Relaxed structures: Fm-3m Cu(100) on Cmce Bi2TeO6(010)

9 cells of Cu(100) on 2 of Bi2TeO6(010), with [01-1] along [10-1]; the film is strained by +0.4% and +0.1% in the plane and −0.3% along its normal. The learned potential PET-MAD placed the film on the substrate, for up to three pairs of terminations. DFT then relaxed up to 6 Å on each side of the interface, with the rest of the substrate held and the rest of the film rigid, and the same atoms of each slab alone.

The interface (Bi24Cu63O72Te12), relaxed in r2SCAN+rVV10:
171
Lattice="5.362 5.3732 0 -5.362 5.3732 0 0 0 50.4" pbc="T T F"
O -1.409 1.718 6.71
O -4.091 6.346 6.713
O 1.271 6.346 6.713
O -1.409 7.091 6.71
Bi 0.225 2.377 7.77
Bi -2.455 5.683 7.761
Bi 2.907 5.683 7.761
Bi 0.225 7.751 7.77
O -0.152 0.562 9.035
O -0.152 5.935 9.035
O -2.833 7.492 9.037
O 2.529 7.492 9.037
O -1.135 3.772 10.353
O -3.817 4.286 10.352
O 1.545 4.286 10.352
O -1.135 9.145 10.353
Te 2.643 2.679 10.845
Te -0.037 5.378 10.844
Te 5.325 5.378 10.844
Te 2.643 8.053 10.845
O 1.063 1.587 11.308
O -1.618 6.473 11.31
O 3.744 6.473 11.31
O 1.063 6.96 11.308
O -2.681 3.08 12.681
O 2.681 3.08 12.681
O 0 4.98 12.681
O 0 10.353 12.681
Bi 0 2.739 13.695
Bi -2.681 5.321 13.695
Bi 2.681 5.321 13.695
Bi 0 8.112 13.695
O -1.341 1.343 15.001
O 1.341 1.343 15.001
O -4.022 4.03 14.963
O -1.341 4.03 14.963
O 1.341 4.03 14.963
O 4.021 4.03 14.963
O -1.341 6.717 15.001
O 1.341 6.717 15.001
Bi 0 0.052 16.269
Bi 0 5.425 16.269
Bi -2.681 8.008 16.269
Bi 2.681 8.008 16.269
O 0 2.293 17.283
O -2.681 5.766 17.283
O 2.681 5.766 17.283
O 0 7.667 17.283
O -4.021 4.03 18.663
O -1.341 4.03 18.663
O 1.341 4.03 18.663
O 4.022 4.03 18.663
Te 0 2.687 19.105
Te -2.681 5.373 19.105
Te 2.681 5.373 19.105
Te 0 8.06 19.105
O -1.341 1.343 19.546
O 1.341 1.343 19.546
O -1.341 6.717 19.546
O 1.341 6.717 19.546
O 0 3.08 20.927
O -2.681 4.98 20.927
O 2.681 4.98 20.927
O 0 8.453 20.927
Bi -2.681 2.739 21.941
Bi 2.681 2.739 21.941
Bi 0 5.321 21.941
Bi 0 10.695 21.941
O -1.341 1.343 23.247
O 1.341 1.343 23.247
O -4.022 4.03 23.208
O -1.341 4.03 23.208
O 1.341 4.03 23.208
O 4.021 4.03 23.208
O -1.341 6.717 23.247
O 1.341 6.717 23.247
Bi 0 2.635 24.514
Bi -2.681 5.425 24.514
Bi 2.681 5.425 24.514
Bi 0 8.008 24.514
O 0 0.393 25.528
O 0 5.766 25.528
O -2.681 7.667 25.528
O 2.681 7.667 25.528
O 1.601 4.28 26.936
O -1.059 3.778 26.964
O -3.731 4.278 26.971
O -1.049 9.144 27.016
Te -2.644 2.667 27.366
Te -5.331 5.384 27.357
Te 0.037 5.384 27.362
Te -2.65 8.061 27.362
O 1.093 1.633 27.745
O -1.57 6.439 27.8
O 3.795 6.431 27.795
O 1.115 6.981 27.831
O -2.471 3.096 29.219
O 2.647 3.137 29.183
O 0.036 4.914 29.229
O 0.267 10.352 29.184
Bi 0.356 2.961 30.202
Bi -2.628 5.006 30.268
Bi -0.786 9.104 30.682
Bi 1.95 6.225 30.881
O 1.638 4.089 31.449
O 1.271 9.385 31.432
O -1.239 3.905 31.513
O 3.996 5.644 31.488
Cu -0.365 1.234 33.098
Cu -2.198 2.972 33.113
Cu -0.463 4.921 33.117
Cu 1.393 3.03 33.166
Cu -4.002 4.813 33.214
Cu -2.246 6.64 33.215
Cu 3.181 4.81 33.279
Cu 1.327 6.65 33.36
Cu -0.467 8.328 33.361
Cu -0.423 3.038 34.892
Cu -2.215 4.807 34.942
Cu -4.029 6.622 34.91
Cu 1.34 4.805 34.974
Cu -0.466 6.559 35.013
Cu 3.189 6.644 34.959
Cu -2.246 8.421 35.003
Cu 1.394 8.435 35.008
Cu -0.416 10.204 34.987
Cu -0.423 1.251 36.743
Cu -2.197 3.037 36.742
Cu 1.343 3.024 36.742
Cu -4 4.845 36.737
Cu -0.436 4.801 36.741
Cu 3.142 4.841 36.738
Cu -2.243 6.615 36.738
Cu 1.364 6.614 36.726
Cu -0.429 8.393 36.738
Cu -0.431 3.034 38.518
Cu -2.218 4.825 38.518
Cu 1.356 4.825 38.518
Cu -4.006 6.616 38.518
Cu -0.431 6.616 38.518
Cu 3.144 6.616 38.518
Cu -2.218 8.407 38.518
Cu 1.356 8.407 38.518
Cu -0.431 10.198 38.518
Cu -0.431 1.244 40.265
Cu -2.219 3.035 40.265
Cu 1.356 3.035 40.265
Cu -4.006 4.826 40.265
Cu -0.431 4.826 40.265
Cu 3.143 4.826 40.265
Cu -2.219 6.617 40.265
Cu 1.356 6.617 40.265
Cu -0.431 8.408 40.265
Cu -0.434 3.033 42.037
Cu -2.221 4.824 42.037
Cu 1.354 4.824 42.037
Cu -4.008 6.615 42.037
Cu -0.434 6.615 42.037
Cu 3.141 6.615 42.037
Cu -2.221 8.406 42.037
Cu 1.354 8.406 42.037
Cu -0.434 10.197 42.037
Cu -0.434 1.241 43.748
Cu -2.221 3.032 43.748
Cu 1.353 3.032 43.748
Cu -4.009 4.823 43.748
Cu -0.434 4.823 43.748
Cu 3.141 4.823 43.748
Cu -2.221 6.614 43.748
Cu 1.353 6.614 43.748
Cu -0.434 8.405 43.748

The strained slab of Fm-3m Cu(100) alone (Cu63), relaxed in r2SCAN+rVV10:
63
Lattice="5.362 5.3732 0 -5.362 5.3732 0 0 0 24" pbc="T T F"
Cu -0.436 1.265 6.713
Cu -2.223 3.057 6.713
Cu 1.35 3.056 6.713
Cu -4.011 4.847 6.713
Cu -0.436 4.848 6.713
Cu 3.138 4.847 6.713
Cu -2.224 6.639 6.713
Cu 1.352 6.639 6.713
Cu -0.436 8.43 6.713
Cu -0.436 3.057 8.434
Cu -2.223 4.848 8.434
Cu 1.351 4.848 8.434
Cu -4.011 6.638 8.434
Cu -0.436 6.639 8.434
Cu 3.139 6.638 8.434
Cu -2.224 8.43 8.434
Cu 1.351 8.43 8.434
Cu -0.436 10.22 8.434
Cu -0.436 1.265 10.211
Cu -2.223 3.057 10.211
Cu 1.351 3.057 10.21
Cu -4.011 4.848 10.211
Cu -0.436 4.848 10.211
Cu 3.139 4.847 10.21
Cu -2.223 6.639 10.211
Cu 1.352 6.638 10.21
Cu -0.436 8.43 10.21
Cu -0.436 3.056 12.002
Cu -2.223 4.848 12.002
Cu 1.352 4.848 12.002
Cu -4.01 6.639 12.002
Cu -0.436 6.639 12.002
Cu 3.139 6.639 12.002
Cu -2.223 8.43 12.002
Cu 1.352 8.43 12.002
Cu -0.436 10.221 12.002
Cu -0.436 1.266 13.749
Cu -2.223 3.058 13.749
Cu 1.351 3.058 13.749
Cu -4.011 4.848 13.749
Cu -0.436 4.848 13.749
Cu 3.139 4.848 13.749
Cu -2.223 6.64 13.749
Cu 1.352 6.64 13.749
Cu -0.436 8.431 13.749
Cu -0.438 3.056 15.521
Cu -2.226 4.847 15.521
Cu 1.349 4.847 15.521
Cu -4.013 6.638 15.521
Cu -0.438 6.638 15.521
Cu 3.136 6.638 15.521
Cu -2.226 8.429 15.521
Cu 1.349 8.429 15.521
Cu -0.438 10.22 15.521
Cu -0.439 1.264 17.232
Cu -2.226 3.055 17.232
Cu 1.349 3.055 17.232
Cu -4.013 4.846 17.232
Cu -0.439 4.846 17.232
Cu 3.136 4.846 17.232
Cu -2.226 6.637 17.232
Cu 1.349 6.637 17.232
Cu -0.439 8.428 17.232
